Relaxed structures: P4/nmm ZrS(001) on P63/mmc BN(0001)

5 cells of ZrS(001) on 12 of BN(0001), with [110] along [11-20]; the film is strained by +2.4% and −1.5% in the plane and −0.4% along its normal. The learned potential PET-MAD placed the film on the substrate, for up to three pairs of terminations. DFT then relaxed up to 6 Å on each side of the interface, with the rest of the substrate held and the rest of the film rigid, and the same atoms of each slab alone.

The interface (72 B, 72 N, 30 S and 30 Zr atoms), relaxed in r2SCAN+rVV10:
204
Lattice="5.0046 0 0 -2.5023 13.0023 0 0 0 48" pbc="T T F"
N 1.268 0.723 6.724
N 3.77 0.723 6.724
B 0.017 1.445 6.724
B 2.519 1.445 6.724
N 0.016 2.89 6.724
N 2.519 2.89 6.724
B 1.268 3.612 6.724
B 3.77 3.612 6.724
N 1.268 5.057 6.724
N 3.77 5.057 6.724
B 0.017 5.779 6.724
B 2.519 5.779 6.724
N 0.016 7.224 6.724
N 2.519 7.224 6.724
B -1.235 7.946 6.724
B 1.268 7.946 6.724
N -1.235 9.391 6.724
N 1.268 9.391 6.724
B 0.017 10.113 6.724
B 2.519 10.113 6.724
N 0.016 11.558 6.724
N 2.519 11.558 6.724
B -1.235 12.28 6.724
B 1.268 12.28 6.724
B 1.242 0.713 10.047
B 3.744 0.713 10.047
N -0.01 1.436 10.047
N 2.493 1.436 10.047
B -0.01 2.88 10.047
B 2.493 2.88 10.047
N 1.241 3.603 10.047
N 3.744 3.603 10.047
B 1.242 5.047 10.047
B 3.744 5.047 10.047
N -0.01 5.77 10.047
N 2.493 5.77 10.047
B -0.01 7.214 10.047
B 2.493 7.214 10.047
N -1.261 7.937 10.047
N 1.241 7.937 10.047
B -1.261 9.381 10.047
B 1.242 9.381 10.047
N -0.01 10.104 10.047
N 2.493 10.104 10.047
B -0.01 11.548 10.047
B 2.493 11.548 10.047
N -1.261 12.271 10.047
N 1.241 12.271 10.047
N 1.251 0.722 13.416
N 3.753 0.722 13.416
B 0 1.445 13.416
B 2.502 1.445 13.416
N 0 2.889 13.416
N 2.502 2.889 13.416
B 1.251 3.612 13.416
B 3.753 3.612 13.416
N 1.251 5.056 13.416
N 3.753 5.056 13.416
B 0 5.779 13.416
B 2.502 5.779 13.416
N 0 7.223 13.416
N 2.502 7.223 13.416
B -1.251 7.946 13.416
B 1.251 7.946 13.416
N -1.251 9.39 13.416
N 1.251 9.39 13.416
B 0 10.113 13.416
B 2.502 10.113 13.416
N 0 11.558 13.416
N 2.502 11.558 13.416
B -1.251 12.28 13.416
B 1.251 12.28 13.416
B 1.251 0.722 16.651
B 3.753 0.722 16.651
N 0 1.445 16.651
N 2.502 1.445 16.651
B 0 2.889 16.651
B 2.502 2.889 16.651
N 1.251 3.612 16.651
N 3.753 3.612 16.651
B 1.251 5.056 16.651
B 3.753 5.056 16.651
N 0 5.779 16.651
N 2.502 5.779 16.651
B 0 7.223 16.651
B 2.502 7.223 16.651
N -1.251 7.946 16.651
N 1.251 7.946 16.651
B -1.251 9.39 16.651
B 1.251 9.39 16.651
N 0 10.113 16.651
N 2.502 10.113 16.651
B 0 11.558 16.651
B 2.502 11.558 16.651
N -1.251 12.28 16.651
N 1.251 12.28 16.651
N 1.256 0.721 19.93
N 3.758 0.721 19.93
B 0.004 1.443 19.929
B 2.507 1.443 19.93
N 0.005 2.888 19.928
N 2.507 2.888 19.929
B 1.256 3.61 19.928
B 3.758 3.61 19.928
N 1.255 5.055 19.928
N 3.758 5.055 19.928
B 0.004 5.777 19.928
B 2.507 5.777 19.929
N 0.004 7.221 19.931
N 2.506 7.222 19.93
B -1.247 7.944 19.931
B 1.255 7.944 19.931
N -1.248 9.388 19.932
N 1.255 9.389 19.932
B 0.003 10.111 19.932
B 2.506 10.111 19.932
N 0.003 11.556 19.932
N 2.506 11.556 19.931
B -1.248 12.279 19.931
B 1.255 12.278 19.931
B 1.258 0.719 23.244
B 3.759 0.721 23.244
N 2.508 1.442 23.225
B 2.508 2.886 23.228
N 1.257 3.608 23.239
N 3.758 3.609 23.24
B 1.26 5.053 23.244
B 3.757 5.053 23.244
N 2.508 5.776 23.207
B 2.509 7.219 23.23
N -1.246 7.944 23.248
N 1.258 7.942 23.247
B -1.247 9.388 23.25
B 1.257 9.387 23.249
N 2.507 10.109 23.227
B 2.507 11.553 23.244
N -1.246 12.277 23.246
N 1.257 12.278 23.246
N 0.007 1.442 23.257
B 0.005 2.887 23.254
N 0.006 5.775 23.285
B 0.006 7.222 23.265
N 0.005 10.112 23.274
B 0.006 11.557 23.254
S 2.514 0.402 26.585
S 0.012 3.006 26.586
S 2.514 5.605 26.584
S 0.012 8.205 26.59
S 2.514 10.807 26.585
Zr 0.012 0.406 27.288
Zr 2.514 3.006 27.289
Zr 0.012 5.606 27.282
Zr 2.514 8.204 27.289
Zr 0.012 10.803 27.285
Zr 2.515 0.404 29.296
Zr 0.012 3.004 29.296
Zr 2.515 5.605 29.293
Zr 0.013 8.206 29.297
Zr 2.515 10.806 29.295
S 0.013 0.404 29.888
S 2.515 3.005 29.888
S 0.013 5.605 29.884
S 2.515 8.206 29.888
S 0.013 10.807 29.887
S 2.515 0.405 32.153
S 0.012 3.006 32.153
S 2.515 5.606 32.153
S 0.012 8.207 32.153
S 2.515 10.807 32.153
Zr 0.013 0.407 32.762
Zr 2.515 3.007 32.762
Zr 0.013 5.608 32.762
Zr 2.515 8.208 32.762
Zr 0.013 10.809 32.762
Zr 2.514 0.406 34.837
Zr 0.012 3.006 34.837
Zr 2.514 5.607 34.837
Zr 0.012 8.207 34.837
Zr 2.514 10.808 34.837
S 0.011 0.403 35.445
S 2.514 3.004 35.445
S 0.011 5.604 35.445
S 2.514 8.204 35.445
S 0.011 10.805 35.445
S 2.513 0.392 37.753
S 0.01 2.993 37.753
S 2.513 5.593 37.753
S 0.01 8.194 37.753
S 2.513 10.794 37.753
Zr 0.011 0.393 38.452
Zr 2.513 2.994 38.452
Zr 0.011 5.594 38.452
Zr 2.513 8.195 38.452
Zr 0.011 10.795 38.452
Zr 2.506 0.392 40.397
Zr 0.004 2.992 40.397
Zr 2.506 5.593 40.397
Zr 0.003 8.193 40.397
Zr 2.506 10.794 40.397
S 0.003 0.39 41.117
S 2.505 2.99 41.117
S 0.003 5.591 41.117
S 2.505 8.191 41.117
S 0.003 10.792 41.117

The strained slab of P4/nmm ZrS(001) alone (30 S and 30 Zr atoms), relaxed in r2SCAN+rVV10:
60
Lattice="5.0046 0 0 -2.5023 13.0023 0 0 0 28" pbc="T T F"
S 2.515 0.413 6.784
S 0.013 3.014 6.784
S 2.515 5.614 6.784
S 0.013 8.215 6.784
S 2.515 10.815 6.784
Zr 0.012 0.414 7.502
Zr 2.515 3.015 7.502
Zr 0.012 5.615 7.502
Zr 2.515 8.216 7.502
Zr 0.012 10.816 7.502
Zr 2.517 0.41 9.506
Zr 0.014 3.01 9.506
Zr 2.517 5.611 9.506
Zr 0.014 8.211 9.506
Zr 2.517 10.812 9.506
S 0.014 0.41 10.098
S 2.517 3.011 10.098
S 0.014 5.612 10.098
S 2.517 8.212 10.098
S 0.014 10.812 10.098
S 2.516 0.413 12.356
S 0.014 3.013 12.356
S 2.516 5.614 12.356
S 0.014 8.214 12.356
S 2.516 10.815 12.356
Zr 0.015 0.415 12.965
Zr 2.517 3.015 12.965
Zr 0.015 5.615 12.965
Zr 2.517 8.216 12.965
Zr 0.015 10.816 12.965
Zr 2.516 0.413 15.04
Zr 0.013 3.014 15.04
Zr 2.516 5.614 15.04
Zr 0.013 8.215 15.04
Zr 2.516 10.815 15.04
S 0.013 0.411 15.648
S 2.515 3.011 15.648
S 0.013 5.612 15.648
S 2.515 8.212 15.648
S 0.013 10.813 15.648
S 2.514 0.4 17.957
S 0.012 3 17.957
S 2.514 5.601 17.957
S 0.012 8.201 17.957
S 2.514 10.802 17.957
Zr 0.012 0.401 18.656
Zr 2.515 3.001 18.656
Zr 0.012 5.602 18.656
Zr 2.515 8.202 18.656
Zr 0.012 10.803 18.656
Zr 2.507 0.4 20.6
Zr 0.005 3 20.6
Zr 2.507 5.601 20.6
Zr 0.005 8.201 20.6
Zr 2.507 10.802 20.6
S 0.004 0.398 21.321
S 2.507 2.998 21.321
S 0.004 5.598 21.321
S 2.507 8.199 21.321
S 0.004 10.799 21.321
